Relaxed structures: I4mm BaSrTi2O6(100) [perovskite (110)] on Fm-3m Mg2Si(110)

2 cells of BaSrTi2O6(100) on 3 of Mg2Si(110), with [001] along [1-1-2]; the film is strained by −1.8% and −2.3% in the plane and +1.6% along its normal. The learned potential PET-MAD placed the film on the substrate, for up to three pairs of terminations. DFT then relaxed up to 6 Å on each side of the interface, with the rest of the substrate held and the rest of the film rigid, and the same atoms of each slab alone.

The interface (14 Ba, 60 Mg, 84 O, 30 Si, 14 Sr and 28 Ti atoms), relaxed in r2SCAN+rVV10:
230
Lattice="4.4702 6.3218 0 -8.9404 6.3218 0 0 0 56" pbc="T T F"
Si -2.237 3.16 7.439
Si 2.233 3.16 7.439
Si -2.237 9.482 7.439
Mg -0.001 1.705 7.554
Mg -4.471 4.61 7.56
Mg -0.001 4.61 7.56
Mg -4.471 8.026 7.554
Mg -0.001 8.026 7.554
Mg -4.471 10.932 7.56
Si 0.001 0.001 9.656
Mg -2.234 1.607 9.677
Mg -2.233 4.716 9.678
Mg 2.237 4.716 9.678
Si -4.469 6.322 9.656
Si 0.001 6.322 9.656
Mg -6.704 7.928 9.677
Mg -2.234 7.928 9.677
Mg -2.234 11.038 9.678
Mg 0 1.58 11.93
Si -2.235 3.161 11.93
Si 2.235 3.161 11.93
Mg -4.47 4.741 11.93
Mg 0 4.741 11.93
Mg -4.47 7.902 11.93
Mg 0 7.902 11.93
Si -2.235 9.483 11.93
Mg -4.47 11.063 11.93
Si 0 0 14.165
Mg -2.235 1.58 14.165
Mg -6.705 4.741 14.165
Mg -2.235 4.741 14.165
Mg 2.235 4.741 14.165
Si -4.47 6.322 14.165
Si 0 6.322 14.165
Mg -6.705 7.902 14.165
Mg -2.235 7.902 14.165
Mg 0 1.58 16.4
Si -2.235 3.161 16.4
Si 2.235 3.161 16.4
Mg -4.47 4.741 16.4
Mg 0 4.741 16.4
Mg -4.47 7.902 16.4
Mg 0 7.902 16.4
Si -2.235 9.483 16.4
Mg -4.47 11.063 16.4
Si 0 0 18.635
Mg -2.235 1.58 18.635
Mg -6.705 4.741 18.635
Mg -2.235 4.741 18.635
Mg 2.235 4.741 18.635
Si -4.47 6.322 18.635
Si 0 6.322 18.635
Mg -6.705 7.902 18.635
Mg -2.235 7.902 18.635
Mg 0 1.58 20.87
Si -2.235 3.161 20.87
Si 2.235 3.161 20.87
Mg -4.47 4.741 20.87
Mg 0 4.741 20.87
Mg -4.47 7.902 20.87
Mg 0 7.902 20.87
Si -2.235 9.483 20.87
Mg -4.47 11.063 20.87
Si -0.001 6.322 23.03
Mg -2.234 4.747 23.11
Mg 2.231 4.729 23.102
Mg -6.708 4.754 23.129
Si -4.454 6.337 23.13
Si 4.453 6.307 23.135
Mg -6.702 7.89 23.13
Mg -2.233 7.917 23.102
Mg 2.232 7.896 23.111
Mg 0.011 4.725 25.248
Si 2.199 3.136 25.314
Mg -0.016 7.92 25.251
Si -2.201 9.511 25.314
Mg -0.028 1.554 25.36
Si -2.237 3.159 25.404
Mg -4.446 4.776 25.362
Mg -4.416 7.955 25.433
Mg -4.523 11.01 25.439
Si -0.003 6.319 27.268
Mg -6.571 4.806 27.444
Mg -6.829 7.832 27.439
Mg -2.237 5.011 27.455
Mg 2.229 7.63 27.461
Si -4.487 6.576 27.747
Si -4.454 12.383 27.769
Mg 2.058 4.555 27.884
Mg -2.066 8.079 27.891
O -6.951 9.09 28.901
O -1.985 9.865 28.899
O -2.135 5.046 29.405
O 2.128 7.583 29.411
Ba -4.47 9.482 30.145
O 2.214 4.891 30.219
O -2.217 7.747 30.218
Ti -3.241 6.139 30.333
Ti 3.278 6.483 30.291
O 0.06 1.679 30.534
O -4.561 4.677 30.544
Ba 0.006 6.328 30.46
Ti 1.193 3.133 30.558
Sr -6.705 6.326 30.574
Ti -1.192 9.519 30.565
Sr -2.231 3.152 30.802
O -4.519 7.177 31.738
O -4.418 11.818 31.715
O 0.009 4.049 31.804
O -0.013 8.614 31.79
O -6.629 8.804 31.795
O -2.333 10.155 31.797
O -2.292 5.588 31.997
O 2.272 7.055 32.007
O -6.706 6.328 33.161
Ti -5.485 7.866 33.239
Ba 0.023 1.587 33.295
O -2.238 3.163 33.307
Ba -4.485 4.726 33.302
Sr 2.251 4.749 33.289
Ti -1.113 4.771 33.324
O -0.026 6.342 33.336
Ti 1.163 7.843 33.322
Sr -2.232 7.887 33.294
O -4.503 9.507 33.269
Ti -3.423 11.077 33.252
O -4.442 7.112 34.614
O -2.265 10.302 34.639
O -4.496 11.88 34.637
O 0.012 3.958 34.662
O -2.238 5.509 34.738
O 2.217 7.131 34.73
O -6.709 8.668 34.684
O -0.021 8.715 34.691
O -0.044 1.615 36.105
Ti 1.155 3.127 36.107
Sr -2.215 3.15 36.107
O -4.514 4.776 36.105
O 2.214 4.759 36.104
Sr -6.685 6.311 36.107
Ti -3.315 6.288 36.107
Ba 0.009 6.314 36.107
Ti 3.391 6.29 36.107
O -2.256 7.92 36.104
Ba -4.462 9.475 36.107
Ti -1.079 9.451 36.107
O -0.021 3.968 37.536
O -2.261 5.541 37.508
O -4.491 7.129 37.536
O 2.209 7.123 37.535
O -6.731 8.702 37.508
O -0.022 8.71 37.509
O -2.262 10.284 37.535
O -4.492 11.871 37.509
Ba 0.009 1.572 38.94
O -2.256 3.179 38.937
Ba -4.462 4.733 38.94
Ti -1.079 4.709 38.941
Sr 2.256 4.731 38.941
O -6.726 6.34 38.937
O -0.044 6.357 38.938
Ti -5.549 7.87 38.941
Sr -2.215 7.892 38.941
Ti 1.155 7.868 38.941
O -4.514 9.518 38.938
Ti -3.315 11.029 38.941
O -0.022 3.969 40.342
O -4.492 7.13 40.342
O 2.209 7.122 40.341
O -2.261 10.283 40.341
O -2.262 5.543 40.369
O -6.732 8.704 40.369
O -0.021 8.71 40.37
O -4.491 11.871 40.37
O -0.044 1.615 41.772
Ti 1.155 3.127 41.774
Sr -2.215 3.15 41.774
O -4.514 4.776 41.772
O 2.214 4.759 41.771
Sr -6.685 6.311 41.774
Ti -3.315 6.288 41.774
Ba 0.009 6.314 41.774
Ti 3.391 6.29 41.774
O -2.256 7.92 41.771
Ba -4.462 9.475 41.774
Ti -1.079 9.451 41.774
O -0.021 3.968 43.203
O -2.261 5.541 43.175
O -4.491 7.129 43.203
O 2.209 7.123 43.202
O -6.731 8.702 43.175
O -0.022 8.71 43.175
O -2.262 10.284 43.202
O -4.492 11.871 43.175
Ba -0.005 1.585 44.571
O -2.249 3.171 44.642
Ba -4.475 4.746 44.571
Sr 2.235 4.743 44.556
Ti -1.137 4.784 44.614
O -6.719 6.332 44.642
O -0.036 6.344 44.568
Ti 1.157 7.843 44.627
Ti -5.607 7.945 44.614
Sr -2.235 7.904 44.556
O -4.507 9.505 44.568
Ti -3.313 11.004 44.627
O 0.119 3.98 45.883
O -4.352 7.141 45.883
O -0.135 8.688 45.877
O -4.605 11.848 45.877
O -2.124 5.474 46.146
O 2.095 7.17 46.129
O -6.594 8.635 46.146
O -2.375 10.331 46.129
Sr -2.236 3.17 47.341
Sr -6.706 6.331 47.341
O -0.02 1.589 47.352
Ti 0.907 3.303 47.367
O -4.491 4.749 47.352
Ti 3.565 6.19 47.371
Ti -3.563 6.464 47.367
Ti -0.905 9.351 47.371
O 2.227 4.75 47.57
O -2.244 7.911 47.57
Ba -0.011 6.323 47.673
Ba -4.481 9.484 47.673
O -0.218 3.934 48.56
O -4.689 7.095 48.56
O 0.222 8.713 48.554
O -4.248 11.874 48.554

The strained slab of I4mm BaSrTi2O6(100) [perovskite (110)] alone (14 Ba, 84 O, 14 Sr and 28 Ti atoms), relaxed in r2SCAN+rVV10:
140
Lattice="4.4702 6.3218 0 -8.9404 6.3218 0 0 0 33.6" pbc="T T F"
O -2.148 5.291 7.203
O 2.181 7.325 7.197
O -6.618 8.452 7.203
O -2.29 10.486 7.197
Ba 0.01 6.325 8.102
Ba -4.46 9.486 8.102
O 2.242 4.735 8.166
O -2.228 7.895 8.166
O 0.001 1.588 8.376
Ti 1.332 2.999 8.357
Sr -2.228 3.149 8.402
O -4.469 4.748 8.376
Ti -3.139 6.16 8.357
Sr -6.698 6.31 8.402
Ti 3.164 6.462 8.364
Ti -1.307 9.623 8.364
O -0.097 4.057 9.599
O -4.567 7.218 9.599
O 0.118 8.595 9.589
O -4.353 11.756 9.589
O -2.272 5.667 9.875
O 2.273 6.962 9.873
O -6.742 8.828 9.875
O -2.197 10.123 9.873
O -2.23 3.16 11.088
Ti -1.04 4.709 11.111
O -6.7 6.321 11.088
Ti -5.511 7.869 11.111
Ti 1.085 7.898 11.13
Ti -3.385 11.059 11.13
Ba 0.008 1.573 11.157
Ba -4.462 4.734 11.157
Sr 2.246 4.731 11.174
O -0.017 6.338 11.166
Sr -2.224 7.892 11.174
O -4.487 9.499 11.166
O 0.025 3.952 12.493
O -4.445 7.113 12.493
O -0.023 8.713 12.516
O -4.493 11.874 12.516
O -2.239 5.498 12.604
O 2.217 7.148 12.581
O -6.709 8.659 12.604
O -2.253 10.309 12.581
O -0.041 1.613 13.959
Sr -2.211 3.148 13.961
Ti 1.158 3.124 13.961
O -4.511 4.774 13.959
O 2.218 4.757 13.958
Sr -6.682 6.309 13.961
Ti -3.312 6.285 13.961
Ba 0.012 6.311 13.961
Ti 3.395 6.287 13.961
O -2.253 7.918 13.958
Ti -1.076 9.448 13.961
Ba -4.458 9.472 13.961
O -0.018 3.966 15.39
O -2.258 5.539 15.361
O -4.488 7.127 15.39
O 2.212 7.12 15.389
O -6.728 8.7 15.361
O -0.018 8.708 15.362
O -2.259 10.281 15.389
O -4.489 11.869 15.362
Ba 0.012 1.57 16.794
O -2.253 3.176 16.791
Ba -4.458 4.731 16.794
Ti -1.076 4.707 16.795
Sr 2.259 4.728 16.794
O -6.723 6.337 16.791
O -0.041 6.354 16.792
Ti -5.546 7.867 16.795
Sr -2.211 7.889 16.794
Ti 1.158 7.866 16.794
O -4.511 9.515 16.792
Ti -3.312 11.027 16.794
O -0.018 3.966 18.196
O -2.259 5.54 18.223
O -4.489 7.127 18.196
O 2.212 7.119 18.195
O -6.729 8.701 18.223
O -0.018 8.707 18.223
O -2.258 10.28 18.195
O -4.488 11.868 18.223
O -0.041 1.613 19.626
Sr -2.211 3.148 19.628
Ti 1.158 3.124 19.628
O -4.511 4.774 19.626
O 2.218 4.757 19.625
Sr -6.682 6.309 19.628
Ti -3.312 6.285 19.628
Ba 0.012 6.311 19.628
Ti 3.395 6.287 19.628
O -2.253 7.918 19.625
Ti -1.076 9.448 19.628
Ba -4.458 9.472 19.628
O -2.258 5.539 21.028
O -6.728 8.7 21.028
O -0.018 8.708 21.029
O -4.489 11.869 21.029
O -0.018 3.966 21.057
O -4.488 7.127 21.057
O 2.212 7.12 21.056
O -2.259 10.281 21.056
Ba -0.002 1.582 22.424
Ba -4.472 4.743 22.424
Sr 2.238 4.74 22.41
O -0.033 6.341 22.421
Sr -2.232 7.901 22.41
O -4.504 9.502 22.421
O -2.246 3.168 22.495
Ti -1.134 4.781 22.468
O -6.716 6.329 22.495
Ti 1.161 7.841 22.48
Ti -5.604 7.942 22.468
Ti -3.31 11.001 22.48
O 0.122 3.977 23.737
O -4.349 7.138 23.737
O -0.132 8.685 23.731
O -4.602 11.846 23.731
O -2.121 5.471 24
O 2.098 7.168 23.983
O -6.591 8.632 24
O -2.372 10.329 23.983
O -0.017 1.586 25.206
Sr -2.233 3.168 25.195
Ti 0.911 3.301 25.221
O -4.487 4.747 25.206
Ti 3.568 6.187 25.225
Sr -6.703 6.329 25.195
Ti -3.56 6.462 25.221
Ti -0.902 9.348 25.225
O 2.23 4.747 25.424
O -2.241 7.908 25.424
Ba -0.008 6.32 25.527
Ba -4.478 9.481 25.527
O -0.215 3.931 26.414
O -4.686 7.092 26.414
O 0.226 8.711 26.408
O -4.245 11.872 26.408
